Relaxed structures from a DFT study of interstitial H in amorphous In-Ga-Zn oxide (In:Ga:Zn = 1:4:1)

They can include metastable forms and reference structures, such as a clean host or a free molecule. Learned potentials proposed many of the starting structures, and made any amorphous part.

A periodic cell (Ga48HIn12O102Zn12, charge -1), relaxed in HSE06:
175
Lattice="12.821 0 0 0 12.821 0 0 0 12.821" pbc="T T T"
O 8.261 12.745 -0.001
O 6.025 4.942 0.113
O 10.841 1.676 0.196
Ga 4.466 1.335 0.315
O 2.967 7.399 0.301
O 11.658 11.486 0.322
In 3.824 11.275 0.377
Ga 12.653 1.747 0.545
O 0.292 7.804 0.499
O 10.478 8.933 0.548
O 6.23 1.943 0.598
O 8.739 3.82 0.555
O 1.446 4.9 0.639
In 4.58 6.343 0.677
O 10.62 6.206 0.837
Zn 7.69 7.376 0.903
O 1.249 10.647 0.862
Ga 6.928 3.615 0.983
O 7.661 9.338 1.178
O 3.425 2.806 1.27
Ga 7.339 0.594 1.388
O 0.646 0.44 1.545
O 3.729 0.152 1.579
Ga 11.575 7.636 1.594
Ga 9.511 5.057 1.736
Ga 1.256 8.934 1.66
O 5.921 7.505 1.839
Ga 9.345 9.709 1.781
Ga 12.7 11.608 1.844
Zn 10.045 2.18 1.969
O 12.767 2.957 2.019
O 4.513 10.232 2.105
Ga 6.109 9.324 2.234
Ga 0.564 4.703 2.256
H 2.552 8.727 2.434
Zn 2.345 1.08 2.481
O 8.27 1.746 2.455
O 8.31 6.24 2.482
O 12.418 9.039 2.601
O 6.527 12.389 2.648
O 9.401 11.277 2.723
O 6.598 3.905 2.777
O 4.214 5.577 2.841
O 12.409 6.184 2.763
O 10.326 3.923 2.871
Zn 3.539 3.71 3.038
O 11.021 0.96 3.134
Zn 6.243 5.797 3.053
O 9.979 8.551 3.156
Ga 12.501 1.923 3.557
O 1.741 4.404 3.621
O 12.187 11.412 3.621
Ga 7.792 11.537 3.701
Zn 5.179 0.55 3.751
Ga 7.543 2.699 3.85
O 6.88 9.905 3.847
Ga 3.772 10.354 3.845
O 3.662 1.893 3.964
O 1.173 0.992 4.128
Ga 11.302 9.625 4.057
In 3.253 6.785 4.243
O 1.986 10.748 4.217
In 8.856 7.109 4.32
O 1.384 7.564 4.326
Ga 10.495 12.378 4.255
O 4.314 8.646 4.436
Ga 12.456 6.83 4.519
Ga 10.399 4.197 4.71
O 6.649 6.638 4.725
O 6.43 1.655 4.804
O 10.618 6.087 4.805
O 4.5 11.794 4.777
O 8.725 12.637 4.834
O 12.053 3.082 4.948
O 8.638 3.565 5.019
Ga 0.78 12.169 4.994
Zn 1.135 4.298 5.444
O 11.966 8.446 5.355
In 6.254 8.707 5.486
In 1.184 9.271 5.495
O 10.478 10.626 5.457
Ga 2.892 1.512 5.612
O 11.703 0.244 5.7
O 8.34 8.427 5.781
O 2.771 5.736 5.987
O 0.137 5.942 6.223
Ga 6.22 5.799 6.343
O 1.945 0.105 6.389
Zn 5.777 2.452 6.412
O 2.335 3.092 6.448
O 5.162 4.314 6.425
O 0.343 10.96 6.391
Ga 11.524 1.986 6.493
O 10.51 4.248 6.635
Ga 4.887 11.979 6.569
O 4.401 1.041 6.738
In 8.334 0.41 6.831
O 2.482 8.356 6.842
O 9.764 1.874 6.916
O 7.851 5.335 6.928
O 5.174 9.938 6.915
O 6.693 12.037 6.885
Ga 8.783 3.519 7.011
O 5.43 7.311 7.032
In 9.877 9.017 6.994
Ga 11.375 11.565 7.015
Ga 3.506 4.47 7.231
Ga 11.326 5.773 7.16
Ga 1.582 6.781 7.324
O 7.315 2.362 7.624
Ga 4.147 8.502 7.585
O 12.666 2.588 7.741
O 10.073 6.992 7.781
O 9.708 11.999 7.811
Ga 1.29 12.328 8.005
O 11.324 9.974 8.187
Zn 1.743 2.5 8.312
O 12.337 12.655 8.323
O 2.589 5.675 8.449
O 8.384 9.658 8.386
Ga 8.679 5.917 8.457
O 0.398 7.809 8.483
In 6.46 10.753 8.554
O 4.495 11.826 8.628
O 3.719 3.244 8.727
Zn 4.294 1.032 8.757
O 12.014 5.25 8.772
O 8.821 4.124 8.945
O 1.54 10.707 8.875
Ga 0.09 9.543 9.011
O 2.239 0.748 9.186
Ga 12.133 3.535 9.305
Ga 7.3 3 9.434
O 3.849 8.783 9.35
Ga 9.285 11.255 9.483
O 7.756 6.862 9.704
O 7.6 12.046 9.695
Ga 11.64 0.458 9.893
O 5.703 1.801 9.894
O 1.086 3.496 9.883
Zn 12.338 6.745 9.913
Ga 8.112 8.645 9.946
In 3.272 10.792 10.007
O 11.157 2.202 10.065
Ga 2.076 5.01 10.075
O 6.176 4.367 10.189
O 6.45 9.394 10.179
Ga 4.571 3.299 10.402
O 10.325 12.281 10.617
O 8.115 2.128 10.842
Ga 4.954 8.567 10.833
O 9.355 9.759 10.769
O 1.117 6.303 10.9
O 10.912 7.49 10.934
O 12.535 9.89 10.901
Ga 1.91 0.927 11.08
O 0.146 0.146 11.15
In 6.917 0.421 11.203
O 10.791 4.644 11.239
Ga 6.754 5.804 11.237
O 3.376 4.525 11.349
O 3.561 1.956 11.558
In 9.822 2.925 11.563
O 5.447 7.047 11.604
Ga 10.913 9.211 11.597
O 2.355 11.937 11.605
O 4.051 9.876 11.72
Ga 10.09 6.156 11.874
Ga 0.427 11.296 11.987
O 1.149 2.256 12.243
O 8.271 6.436 12.173
O 5.251 12.611 12.277
Ga 1.462 6.582 12.636
Zn 10.145 12.55 12.552
Ga 2.471 3.478 12.659
